Relaxed surfaces of InGeSe3 (P-31m)

Miller indices refer to the conventional cell with roughly a = 6.6 Å, c = 7.1 Å. A slab's termination, or an adsorbate's site, needn't be the most stable one. Unless it was free, the lattice is the bulk crystal's, which may come from another functional.

A (0001) slab (4 Ge, 4 In and 12 Se atoms), relaxed in r2SCAN:
20
Lattice="6.6315 0 0 -3.3157 5.743 0 0 0 24.9621" pbc="T T F"
Se 4.343 0 7.17
Se 1.144 1.982 7.17
Se -2.172 3.761 7.17
Ge 0 0 7.765
In 3.316 1.914 8.949
In 0 3.829 8.949
Ge 0 0 10.132
Se 2.288 0 10.728
Se -1.144 1.982 10.728
Se 2.172 3.761 10.728
Se 4.343 0 14.235
Se 1.144 1.982 14.235
Se -2.172 3.761 14.235
Ge 0 0 14.83
In 3.316 1.914 16.013
In 0 3.829 16.013
Ge 0 0 17.197
Se 2.288 0 17.792
Se -1.144 1.982 17.792
Se 2.172 3.761 17.792
